Relaxed structures from a DFT study of these cases:
- interstitial H in Ta2N (P-31m)
- a neutral N vacancy in Ta2N (P-31m); the lowest of the inequivalent N sites
- H trapped at a vacancy of N in Ta2N (P-31m); the lowest of the inequivalent N sites
- a neutral Ta vacancy in Ta2N (P-31m)
- H trapped at a vacancy of Ta in Ta2N (P-31m)
- H migration by the interstitial mechanism in Ta2N (P-31m)

They can include metastable forms, forms that only their symmetry keeps from distorting, and reference structures, such as a clean host or a free molecule. Many lattices were held, and may come from another functional. Learned potentials proposed many of the starting structures, and made any amorphous part.

A supercell (1 H, 36 N and 72 Ta atoms), relaxed in r2SCAN:
109
Lattice="-5.2978 9.176 4.9367 5.2978 9.176 -4.9367 -10.5956 0 -4.9367" pbc="T T T"
Ta -6.182 7.645 -8.665
Ta -3.53 9.176 -8.665
Ta -6.182 10.706 -8.665
N -5.298 6.119 -7.405
N -7.945 7.647 -7.404
N -2.651 7.647 -7.405
H -5.297 9.175 -7.402
N -7.945 10.704 -7.405
N -2.651 10.704 -7.405
N -5.298 12.232 -7.405
Ta -7.063 6.119 -6.148
Ta -4.415 7.646 -6.145
Ta -7.065 9.176 -6.145
Ta -1.768 9.176 -6.148
Ta -4.415 10.706 -6.145
Ta -7.063 12.233 -6.148
N -7.947 4.588 -4.936
N -2.65 4.589 -4.936
N -10.594 9.176 -4.935
N -5.298 9.176 -4.912
N 0 9.176 -4.936
N -7.947 13.764 -4.936
N -2.65 13.762 -4.936
Ta -6.18 1.528 -3.72
Ta -8.831 3.056 -3.725
Ta -3.533 3.058 -3.719
Ta -11.48 4.588 -3.72
Ta -6.183 4.586 -3.719
Ta -0.883 4.588 -3.719
Ta -8.83 6.114 -3.719
Ta -3.53 6.114 -3.715
Ta 1.766 6.116 -3.72
Ta -11.479 7.646 -3.719
Ta -6.183 7.643 -3.716
Ta -0.881 7.647 -3.719
Ta -8.833 9.176 -3.715
Ta -3.528 9.176 -3.716
Ta 1.768 9.176 -3.725
Ta -11.478 10.705 -3.719
Ta -6.183 10.709 -3.716
Ta -0.881 10.704 -3.719
Ta -8.83 12.237 -3.719
Ta -3.53 12.237 -3.715
Ta 1.766 12.235 -3.72
Ta -11.48 13.764 -3.72
Ta -6.183 13.765 -3.719
Ta -0.883 13.763 -3.719
Ta -8.831 15.295 -3.725
Ta -3.532 15.293 -3.719
Ta -6.18 16.823 -3.72
N -2.65 1.529 -2.469
N -5.3 3.057 -2.468
N 0 3.059 -2.469
N -10.596 6.114 -2.468
N -5.299 6.116 -2.467
N 0.002 6.118 -2.468
N -7.947 7.645 -2.467
N -2.648 7.647 -2.467
N -7.947 10.706 -2.467
N -2.648 10.705 -2.467
N -10.595 12.237 -2.468
N -5.299 12.235 -2.467
N 0.002 12.233 -2.468
N -5.3 15.294 -2.468
Ta -4.418 1.528 -1.217
Ta -7.065 3.059 -1.216
Ta -1.768 3.061 -1.22
Ta -9.712 4.587 -1.216
Ta -4.415 4.587 -1.217
Ta 0.884 4.589 -1.217
Ta -12.361 6.115 -1.217
Ta -7.064 6.116 -1.215
Ta -1.766 6.117 -1.217
Ta -9.713 7.646 -1.217
Ta -4.415 7.647 -1.215
Ta 0.882 7.647 -1.216
Ta -12.358 9.176 -1.221
Ta -7.064 9.176 -1.215
Ta -1.765 9.176 -1.214
Ta -9.713 10.705 -1.217
Ta -4.415 10.705 -1.216
Ta 0.882 10.704 -1.216
Ta -12.361 12.237 -1.217
Ta -7.064 12.235 -1.214
Ta -1.766 12.234 -1.217
Ta -9.712 13.764 -1.216
Ta -4.415 13.764 -1.217
Ta 0.884 13.762 -1.217
Ta -7.065 15.292 -1.216
Ta -1.768 15.29 -1.221
Ta -4.418 16.823 -1.217
N -2.649 4.587 0
N -10.597 9.176 0
N -5.298 9.176 0
N -2.649 13.764 0
Ta -3.532 6.117 1.216
Ta -6.181 7.646 1.216
Ta -8.831 9.176 1.216
Ta -3.532 9.176 1.216
Ta -6.181 10.705 1.216
Ta -3.532 12.235 1.216
N -5.298 6.116 2.468
N -7.948 7.646 2.468
N -2.649 7.645 2.468
N -2.649 10.706 2.468
Ta -4.413 7.643 3.717
Ta -7.068 9.176 3.717
Ta -4.413 10.709 3.717
N -5.298 9.176 4.913

A supercell (1 H, 36 N and 72 Ta atoms), relaxed in r2SCAN:
109
Lattice="-5.2978 9.176 4.9367 5.2978 9.176 -4.9367 -10.5956 0 -4.9367" pbc="T T T"
Ta -6.182 7.647 -8.658
Ta -3.531 9.174 -8.66
Ta -6.184 10.704 -8.663
N -5.297 6.119 -7.405
N -7.946 7.649 -7.403
N -2.65 7.647 -7.405
Ta -7.063 6.119 -6.153
Ta -4.415 7.648 -6.153
Ta -7.067 9.179 -6.15
Ta -1.766 9.175 -6.153
Ta -4.42 10.694 -6.17
Ta -7.072 12.245 -6.17
N -7.945 4.589 -4.939
N -2.651 4.589 -4.934
N -5.298 9.178 -4.936
N -0.001 9.176 -4.936
H -5.294 12.237 -4.936
N -7.945 13.764 -4.936
Ta -6.181 1.53 -3.719
Ta -8.828 3.057 -3.727
Ta -3.533 3.059 -3.717
Ta -11.479 4.592 -3.727
Ta -6.181 4.587 -3.721
Ta -0.882 4.589 -3.72
Ta -8.828 6.119 -3.723
Ta -3.534 6.119 -3.719
Ta 1.766 6.118 -3.717
Ta -11.479 7.648 -3.719
Ta -6.181 7.648 -3.72
Ta -0.883 7.647 -3.72
Ta -8.83 9.175 -3.72
Ta -3.529 9.179 -3.722
Ta 1.765 9.176 -3.719
Ta -11.479 10.705 -3.72
Ta -6.177 10.694 -3.703
Ta -0.882 10.706 -3.719
Ta -8.829 12.232 -3.722
Ta -3.523 12.245 -3.703
Ta 1.763 12.235 -3.723
Ta -11.477 13.765 -3.719
Ta -6.193 13.767 -3.703
Ta -0.884 13.764 -3.72
Ta -8.83 15.293 -3.72
Ta -3.536 15.295 -3.722
Ta -6.182 16.824 -3.719
N -7.946 1.53 -2.472
N -2.649 1.53 -2.468
N -10.596 3.059 -2.492
N -5.301 3.059 -2.467
N 0 3.059 -2.468
N -10.596 6.118 -2.472
N -5.299 6.119 -2.468
N -0.001 6.118 -2.468
N -13.244 7.645 -2.466
N -7.947 7.647 -2.468
N -2.651 7.649 -2.469
N -7.948 10.705 -2.464
N -2.649 10.706 -2.463
N 2.648 10.705 -2.472
N -10.594 12.235 -2.469
N 0 12.235 -2.468
N -5.298 15.294 -2.464
N -5.298 12.235 -2.443
Ta -4.415 1.529 -1.215
Ta -7.065 3.056 -1.214
Ta -1.767 3.058 -1.216
Ta -9.701 4.591 -1.232
Ta -4.417 4.589 -1.217
Ta 0.881 4.589 -1.216
Ta -12.358 6.119 -1.214
Ta -7.064 6.118 -1.216
Ta -1.767 6.118 -1.219
Ta -9.712 7.648 -1.216
Ta -4.414 7.647 -1.214
Ta 0.882 7.647 -1.215
Ta -12.362 9.177 -1.215
Ta -7.065 9.174 -1.213
Ta -1.766 9.176 -1.217
Ta -9.714 10.706 -1.217
Ta -4.413 10.705 -1.209
Ta 0.881 10.706 -1.216
Ta -12.361 12.235 -1.218
Ta -7.066 12.233 -1.209
Ta -1.764 12.236 -1.212
Ta -9.713 13.763 -1.215
Ta -4.416 13.768 -1.208
Ta 0.883 13.764 -1.216
Ta -7.066 15.296 -1.213
Ta -1.767 15.295 -1.215
Ta -4.415 16.824 -1.217
N -7.948 4.588 0
N -2.651 4.59 -0.002
N -10.596 9.176 0.001
N -5.298 9.175 0.003
N 0 9.176 0.001
N -2.647 13.766 0.003
Ta -3.532 6.119 1.216
Ta -6.181 7.646 1.218
Ta -8.83 9.177 1.217
Ta -3.532 9.176 1.219
Ta -6.183 10.707 1.217
Ta -3.532 12.234 1.218
N -5.298 6.117 2.469
N -7.948 7.645 2.468
N -2.649 10.706 2.469
Ta -4.415 7.645 3.72
Ta -7.064 9.175 3.719
Ta -4.414 10.707 3.721
N -5.298 9.175 4.935

A supercell (1 H, 35 N and 72 Ta atoms), relaxed in r2SCAN:
108
Lattice="-5.2978 9.176 4.9367 5.2978 9.176 -4.9367 -10.5956 0 -4.9367" pbc="T T T"
Ta -6.174 7.648 -8.674
Ta -3.531 9.177 -8.656
Ta -6.181 10.715 -8.668
N -2.649 7.646 -7.403
Ta -7.065 6.12 -6.161
Ta -4.417 7.645 -6.155
Ta -7.068 9.18 -6.16
Ta -1.766 9.178 -6.155
Ta -4.418 10.706 -6.164
Ta -7.066 12.252 -6.169
N -7.941 4.591 -4.943
N -5.3 9.176 -4.943
N 0.001 9.176 -4.943
N -7.955 13.77 -4.94
Ta -6.183 1.521 -3.737
Ta -8.824 3.058 -3.724
Ta -3.53 3.053 -3.725
Ta -11.478 4.6 -3.728
Ta -6.178 4.585 -3.725
Ta -0.884 4.584 -3.722
Ta -8.824 6.109 -3.726
Ta -3.534 6.115 -3.73
Ta 1.767 6.12 -3.725
Ta -11.49 7.628 -3.713
Ta -6.184 7.648 -3.722
Ta -0.881 7.645 -3.73
Ta -8.846 9.168 -3.717
Ta -3.533 9.178 -3.73
Ta 1.769 9.18 -3.725
Ta -11.49 10.699 -3.728
Ta -6.187 10.705 -3.725
Ta -0.88 10.706 -3.721
Ta -8.839 12.229 -3.732
Ta -3.536 12.233 -3.725
Ta 1.768 12.252 -3.717
Ta -11.482 13.768 -3.724
Ta -6.186 13.768 -3.737
Ta -0.892 13.762 -3.726
Ta -8.832 15.293 -3.719
Ta -3.535 15.287 -3.724
Ta -6.181 16.82 -3.719
N -7.944 1.527 -2.475
N -10.598 3.061 -2.475
N -5.293 3.054 -2.475
N -10.576 6.105 -2.474
N -5.295 6.115 -2.474
N 0 6.12 -2.474
N -7.95 7.646 -2.474
N -2.649 7.646 -2.483
N 2.649 7.652 -2.474
N -7.954 10.7 -2.475
N -2.652 10.703 -2.474
N 2.649 10.713 -2.475
N -10.598 12.231 -2.475
N -5.304 12.231 -2.474
N 0.002 12.237 -2.474
N -10.596 15.296 -2.475
N -5.301 15.291 -2.475
N -0.02 15.281 -2.474
Ta -4.409 1.529 -1.223
Ta -7.06 3.057 -1.224
Ta -1.758 3.053 -1.218
Ta -9.704 4.586 -1.223
Ta -4.41 4.592 -1.212
Ta 0.886 4.592 -1.225
Ta -12.353 6.135 -1.235
Ta -7.061 6.111 -1.225
Ta -1.764 6.118 -1.229
Ta -9.724 7.639 -1.221
Ta -4.415 7.644 -1.229
Ta 0.876 7.648 -1.212
Ta -12.383 9.174 -1.236
Ta -7.073 9.171 -1.218
Ta -1.768 9.177 -1.229
Ta -9.727 10.694 -1.232
Ta -4.413 10.698 -1.212
Ta 0.883 10.715 -1.218
Ta -12.365 12.242 -1.223
Ta -7.066 12.228 -1.223
Ta -1.772 12.234 -1.225
Ta -9.713 13.759 -1.227
Ta -4.418 13.761 -1.224
Ta 0.882 13.776 -1.221
Ta -7.062 15.291 -1.219
Ta -1.772 15.286 -1.223
Ta -4.412 16.824 -1.227
N -7.947 4.58 -0.006
N -2.641 4.594 -0.008
N -15.884 9.179 -0.004
N -10.598 9.165 -0.004
N -5.296 9.166 -0.009
N -0.01 9.178 -0.008
N -7.947 13.761 -0.006
N -2.656 13.767 -0.006
Ta -3.542 6.136 1.223
Ta -6.17 7.639 1.209
Ta -8.821 9.17 1.205
Ta -3.511 9.176 1.223
Ta -6.167 10.694 1.22
Ta -3.529 12.243 1.211
N -7.944 7.646 2.462
H -2.651 7.635 2.462
N -7.94 10.7 2.462
N -2.649 10.727 2.462
N -5.296 12.231 2.462
Ta -4.404 7.628 3.702
Ta -7.048 9.168 3.704
Ta -4.404 10.699 3.715

A supercell (1 H, 36 N and 71 Ta atoms), relaxed in r2SCAN:
108
Lattice="-5.2978 9.176 4.9367 5.2978 9.176 -4.9367 -10.5956 0 -4.9367" pbc="T T T"
Ta -6.155 7.644 -8.72
Ta -3.543 9.152 -8.72
Ta -6.195 10.729 -8.645
N -5.299 6.112 -7.398
N -2.645 7.645 -7.398
N -7.951 10.712 -7.398
N -5.302 12.241 -7.398
Ta -7.064 6.114 -6.165
Ta -7.056 9.169 -6.165
Ta -1.763 9.174 -6.166
Ta -4.412 10.695 -6.165
Ta -4.407 7.632 -6.145
Ta -7.07 12.244 -6.149
H -9.051 15.671 -5.543
N -7.946 4.59 -4.939
N -2.646 4.583 -4.931
N -10.584 9.181 -4.945
N -5.296 9.172 -4.939
N -0.002 9.177 -4.939
N 5.294 9.182 -4.932
N -7.934 13.742 -4.93
N -2.66 13.756 -4.945
Ta -6.173 1.53 -3.719
Ta -8.834 3.051 -3.723
Ta -3.529 3.052 -3.716
Ta -11.486 4.602 -3.712
Ta -6.182 4.59 -3.721
Ta -0.879 4.581 -3.716
Ta -8.829 6.118 -3.717
Ta -3.533 6.118 -3.725
Ta 1.761 6.111 -3.719
Ta -11.444 7.64 -3.738
Ta -6.184 7.649 -3.72
Ta -0.885 7.649 -3.721
Ta -8.824 9.18 -3.72
Ta -3.533 9.18 -3.719
Ta 1.774 9.176 -3.723
Ta -11.48 10.711 -3.719
Ta -6.183 10.709 -3.728
Ta -0.884 10.705 -3.718
Ta -8.831 12.241 -3.72
Ta -3.538 12.231 -3.72
Ta 1.758 12.248 -3.712
Ta -0.896 13.73 -3.738
Ta -11.477 13.78 -3.73
Ta -6.186 13.768 -3.72
Ta -8.827 15.289 -3.68
Ta -3.537 15.298 -3.719
Ta -6.196 16.829 -3.73
N -7.962 1.507 -2.493
N -2.643 1.524 -2.462
N -5.295 3.068 -2.463
N 0.001 3.051 -2.462
N -10.59 6.116 -2.458
N -5.302 6.114 -2.471
N -0.01 6.119 -2.463
N -7.946 7.649 -2.465
N -2.645 7.648 -2.471
N 2.675 7.649 -2.493
N -13.208 7.679 -2.487
N -7.941 10.706 -2.469
N -2.652 10.706 -2.465
N -10.597 12.238 -2.472
N -5.302 12.23 -2.469
N -0.002 12.229 -2.458
N -5.3 15.296 -2.472
N -0.048 15.278 -2.487
Ta -4.41 1.529 -1.216
Ta -7.074 3.055 -1.231
Ta -1.765 3.058 -1.21
Ta -9.733 4.59 -1.209
Ta -4.428 4.597 -1.192
Ta 0.88 4.584 -1.216
Ta -7.07 6.113 -1.215
Ta -1.768 6.133 -1.192
Ta -12.417 6.182 -1.226
Ta -4.417 7.649 -1.234
Ta -9.714 7.65 -1.215
Ta 0.891 7.653 -1.231
Ta -12.365 9.175 -1.238
Ta -7.063 9.174 -1.209
Ta -1.76 9.179 -1.215
Ta -9.716 10.699 -1.222
Ta -4.414 10.704 -1.209
Ta 0.891 10.724 -1.209
Ta -12.358 12.228 -1.216
Ta -7.059 12.225 -1.213
Ta -1.769 12.238 -1.215
Ta -9.708 13.752 -1.212
Ta -4.408 13.764 -1.222
Ta 0.854 13.845 -1.226
Ta -7.056 15.283 -1.212
Ta -1.764 15.296 -1.239
Ta -4.411 16.817 -1.216
N -2.66 4.607 0.013
N -10.592 9.182 0.004
N -5.29 9.162 -0.004
N -2.656 13.764 0.004
Ta -6.165 7.591 1.206
Ta -3.492 9.134 1.206
Ta -8.823 9.174 1.226
Ta -6.162 10.672 1.239
Ta -3.534 12.227 1.226
Ta -3.542 6.134 1.294
N -7.936 7.658 2.47
N -2.664 10.702 2.47
Ta -7.033 9.163 3.736
Ta -4.419 10.672 3.736

A supercell (1 H, 36 N and 71 Ta atoms), relaxed in r2SCAN:
108
Lattice="-5.2978 9.176 4.9367 5.2978 9.176 -4.9367 -10.5956 0 -4.9367" pbc="T T T"
Ta -6.143 7.647 -8.716
Ta -3.551 9.144 -8.716
Ta -6.201 10.742 -8.649
N -5.3 6.126 -7.413
N -7.912 7.652 -7.436
N -2.654 7.655 -7.413
Ta -7.059 6.115 -6.164
Ta -7.058 9.176 -6.166
Ta -1.765 9.172 -6.164
Ta -4.417 10.701 -6.166
Ta -7.077 12.258 -6.159
Ta -4.411 7.641 -6.141
N -7.95 13.771 -4.969
N -7.943 4.593 -4.942
N -2.647 4.587 -4.936
N -10.584 9.177 -4.945
N -5.298 9.178 -4.941
N -0.004 9.176 -4.942
N -2.655 13.755 -4.945
H -9.543 16.53 -4.626
Ta -6.182 1.526 -3.723
Ta -8.835 3.059 -3.726
Ta -3.532 3.051 -3.724
Ta -11.488 4.607 -3.716
Ta -6.183 4.591 -3.72
Ta -0.875 4.585 -3.724
Ta -8.825 6.122 -3.722
Ta -3.533 6.12 -3.729
Ta 1.77 6.117 -3.724
Ta -11.444 7.642 -3.732
Ta -6.183 7.653 -3.719
Ta -0.884 7.651 -3.719
Ta -8.823 9.176 -3.721
Ta -3.536 9.181 -3.719
Ta 1.769 9.181 -3.726
Ta -11.484 10.706 -3.719
Ta -6.181 10.706 -3.722
Ta -0.888 10.704 -3.722
Ta -8.833 12.216 -3.736
Ta -3.535 12.229 -3.721
Ta 1.755 12.254 -3.716
Ta -0.895 13.732 -3.733
Ta -11.469 13.767 -3.736
Ta -6.162 13.758 -3.736
Ta -3.529 15.299 -3.72
Ta -6.187 16.817 -3.735
Ta -8.768 15.188 -3.639
N -7.968 1.502 -2.499
N -2.645 1.529 -2.463
N -10.599 3.073 -2.466
N -5.296 3.067 -2.467
N -0.001 3.055 -2.464
N -10.584 6.119 -2.464
N -5.298 6.116 -2.474
N -0.008 6.121 -2.467
N -7.941 7.649 -2.465
N -2.647 7.647 -2.474
N -13.218 7.675 -2.463
N -7.94 10.702 -2.465
N -2.653 10.702 -2.465
N 2.639 10.716 -2.465
N -10.595 12.233 -2.472
N -5.298 12.228 -2.464
N -0.006 12.225 -2.463
N -5.296 15.292 -2.472
N -0.037 15.285 -2.462
Ta -4.413 1.532 -1.219
Ta -7.076 3.051 -1.235
Ta -1.769 3.066 -1.212
Ta -9.717 4.588 -1.217
Ta -4.427 4.6 -1.191
Ta 0.881 4.588 -1.219
Ta -7.064 6.113 -1.217
Ta -1.77 6.134 -1.192
Ta -12.371 6.169 -1.233
Ta -4.413 7.645 -1.23
Ta -9.7 7.65 -1.213
Ta 0.896 7.654 -1.235
Ta -12.362 9.166 -1.238
Ta -7.059 9.174 -1.206
Ta -1.761 9.175 -1.216
Ta -9.713 10.699 -1.221
Ta -4.415 10.701 -1.207
Ta 0.886 10.71 -1.217
Ta -12.356 12.23 -1.215
Ta -7.063 12.234 -1.218
Ta -1.775 12.226 -1.213
Ta -9.706 13.758 -1.227
Ta -4.409 13.762 -1.22
Ta 0.844 13.799 -1.232
Ta -7.061 15.286 -1.227
Ta -1.757 15.289 -1.238
Ta -4.413 16.816 -1.215
N -0.036 0.063 0.023
N -2.664 4.615 0.016
N -10.59 9.18 0.005
N -5.288 9.161 0.001
N -2.654 13.761 0.005
Ta -6.16 7.59 1.214
Ta -3.493 9.13 1.214
Ta -8.824 9.174 1.229
Ta -6.162 10.673 1.238
Ta -3.532 12.229 1.228
Ta -3.542 6.135 1.323
N -7.935 7.655 2.474
N -2.661 10.7 2.474
Ta -7.041 9.168 3.736
Ta -4.418 10.682 3.735
